Relaxed crystal structures

K2PdTeO5 (Imma), relaxed in r2SCAN:
{"group": "Imma", "cell": {"a": 10.893, "b": 7.304, "c": 6.544}, "sites": [["Te", "4a", 0, 0, 0], ["Pd", "4d", 0.25, 0.25, 0.75], ["K", "4c", 0.25, 0.25, 0.25], ["K", "4e", 0, 0.25, 0.5118], ["O", "4e", 0, 0.25, 0.1118], ["O", "16j", 0.1224, 0.0505, 0.7936]]}

Rb2PdTeO5 (Imma), relaxed in r2SCAN:
{"group": "Imma", "cell": {"a": 10.989, "b": 7.382, "c": 6.864}, "sites": [["Te", "4a", 0, 0, 0], ["Pd", "4d", 0.25, 0.25, 0.75], ["Rb", "4c", 0.25, 0.25, 0.25], ["Rb", "4e", 0, 0.25, 0.5116], ["O", "4e", 0, 0.25, 0.1076], ["O", "16j", 0.1218, 0.0545, 0.8044]]}

Li2HgPd2O4 (C2/m), relaxed in PBE:
{"group": "C2/m", "cell": {"a": 20.545, "b": 3.05, "c": 3.816, "beta": 92.19}, "sites": [["Hg", "2a", 0, 0, 0], ["O", "4i", 0.0735, 0, 0.6459], ["Pd", "4i", 0.1385, 0.5, 0.7135], ["O", "4i", 0.2055, 0, 0.7421], ["Li", "4i", 0.2262, 0, 0.245]]}

Li2HgPd2O4 (C2/m), relaxed in r2SCAN:
{"group": "C2/m", "cell": {"a": 20.358, "b": 3.015, "c": 3.733, "beta": 92.77}, "sites": [["Hg", "2a", 0, 0, 0], ["O", "4i", 0.0721, 0, 0.6391], ["Pd", "4i", 0.1378, 0.5, 0.706], ["O", "4i", 0.2053, 0, 0.7392], ["Li", "4i", 0.2273, 0, 0.2438]]}

SrPdB2O5 (C2), relaxed in r2SCAN:
{"group": "C2", "cell": {"a": 6.699, "b": 9.058, "c": 3.746, "beta": 89.66}, "sites": [["Sr", "2b", 0, 0.615, 0.5], ["Pd", "2a", 0, 0.0084, 0], ["B", "4c", 0.1825, 0.2953, 0.0457], ["O", "4c", 0.2128, 0.1591, 0.8995], ["O", "4c", 0.3272, 0.3561, 0.2451], ["O", "2a", 0, 0.3719, 0]]}

SrPdB2O5 (P1), relaxed in r2SCAN:
{"group": "P1", "cell": {"a": 5.582, "b": 5.398, "c": 3.799, "alpha": 90.84, "beta": 86.87, "gamma": 104.9}, "sites": [["Sr", "1a", 0.385, 0.615, 0.58], ["Pd", "1a", 0.9879, -0.01, -0.0459], ["B", "1a", 0.8867, 0.4549, 0.0145], ["B", "1a", 0.5252, 0.1169, 0.9866], ["O", "1a", -0.0272, 0.3206, 0.7505], ["O", "1a", 0.6159, 0.9149, 0.0794], ["O", "1a", 1.0411, 0.6636, 0.1582], ["O", "1a", 0.3412, 0.0819, 0.7586], ["O", "1a", 0.6299, 0.3718, 1.1083]]}

Zn2PdO3 (P2/m), relaxed in PBE:
{"group": "P2/m", "cell": {"a": 5.785, "b": 3.208, "c": 8.238, "beta": 99.47}, "sites": [["Pd", "1a", 0, 0, 0], ["Pd", "1e", 0.5, 0.5, 0], ["Zn", "2m", 0.8287, 0, 0.3303], ["Zn", "2n", 0.3331, 0.5, 0.3389], ["O", "2m", 0.7001, 0, 0.0865], ["O", "2m", 0.1461, 0, 0.2565], ["O", "2n", 0.6881, 0.5, 0.4119]]}

Zn2PdO3 (P2/m), relaxed in r2SCAN:
{"group": "P2/m", "cell": {"a": 5.691, "b": 3.164, "c": 8.108, "beta": 99.04}, "sites": [["Pd", "1a", 0, 0, 0], ["Pd", "1e", 0.5, 0.5, 0], ["Zn", "2m", 0.8368, 0, 0.3334], ["Zn", "2n", 0.3398, 0.5, 0.3374], ["O", "2m", 0.6989, 0, 0.0917], ["O", "2m", 0.1523, 0, 0.2555], ["O", "2n", 0.6934, 0.5, 0.4146]]}

K2PdTeO5 (Cmcm), relaxed in r2SCAN:
{"group": "Cmcm", "cell": {"a": 5.942, "b": 11.6, "c": 7.633}, "sites": [["K", "4c", 0, 0.2234, 0.25], ["K", "4c", 0, 0.7694, 0.25], ["Pd", "4a", 0, 0, 0], ["Te", "4b", 0, 0.5, 0], ["O", "4c", 0, 0.5367, 0.25], ["O", "16h", 0.2377, 0.3877, 0.0251]]}

K2PdTeO5 (P21/m), relaxed in r2SCAN:
{"group": "P2_1/m", "cell": {"a": 5.98, "b": 7.627, "c": 6.077, "beta": 108.35}, "sites": [["Pd", "2a", 0, 0, 0], ["Te", "2b", 0.5, 0, 0], ["K", "2e", 0.326, 0.25, 0.461], ["K", "2e", 0.8522, 0.25, 0.5305], ["O", "2e", 0.5155, 0.25, 0.0973], ["O", "4f", 0.1911, 0.0309, 0.7766], ["O", "4f", 0.6671, 0.0422, 0.7812]]}

Cs2PdTeO5 (C2/m), relaxed in r2SCAN:
{"group": "C2/m", "cell": {"a": 14.388, "b": 5.983, "c": 7.884, "beta": 105.43}, "sites": [["Cs", "4i", 0.1938, 0, 0.346], ["Cs", "4i", 0.2098, 0, 0.8513], ["Pd", "2a", 0, 0, 0], ["Pd", "2c", 0, 0, 0.5], ["Te", "2b", 0, 0.5, 0], ["Te", "2d", 0, 0.5, 0.5], ["O", "4i", 0.4701, 0, 0.7357], ["O", "8j", 0.0929, 0.2611, 0.0218], ["O", "8j", 0.0932, 0.2619, 0.5684]]}

Cs2PdTeO5 (Pm), relaxed in PBE:
{"group": "Pm", "cell": {"a": 7.072, "b": 5.855, "c": 6.289, "beta": 120.86}, "sites": [["Pd", "1a", 0, 0, 0], ["Te", "1b", 0.0218, 0.5, 0.0952], ["Cs", "1a", 0.3343, 0, 0.7002], ["Cs", "1b", 0.6556, 0.5, 0.3918], ["O", "1b", 0.0913, 0.5, 0.4201], ["O", "2c", 0.2116, 0.2627, 0.083], ["O", "2c", 0.793, 0.266, -0.0745]]}

Rb2PdTeO5 (P21/m), relaxed in PBE:
{"group": "P2_1/m", "cell": {"a": 6.81, "b": 5.85, "c": 10.263, "beta": 92.6}, "sites": [["Pd", "2e", 0.1536, 0.75, 0.2042], ["Te", "2e", 0.1967, 0.25, 0.2504], ["Rb", "2e", 0.7483, 0.25, 0.4681], ["Rb", "2e", 0.669, 0.75, 0.1161], ["O", "2e", 0.3419, 0.25, 0.4061], ["O", "4f", 0.3123, 0.0161, 0.1407], ["O", "4f", -0.002, 0.0132, 0.2747]]}

K2PdTeO5 (P21/m), relaxed in r2SCAN:
{"group": "P2_1/m", "cell": {"a": 6.758, "b": 5.808, "c": 7.989, "beta": 101.07}, "sites": [["Pd", "2e", 0.1502, 0.75, 0.1894], ["Te", "2e", 0.188, 0.25, 0.2574], ["K", "2e", 0.7176, 0.25, 0.4189], ["K", "2e", 0.6514, 0.75, 0.1588], ["O", "2e", 0.3285, 0.25, 0.4765], ["O", "4f", 0.3213, 0.0197, 0.1452], ["O", "4f", 0.9884, 0.0148, 0.256]]}
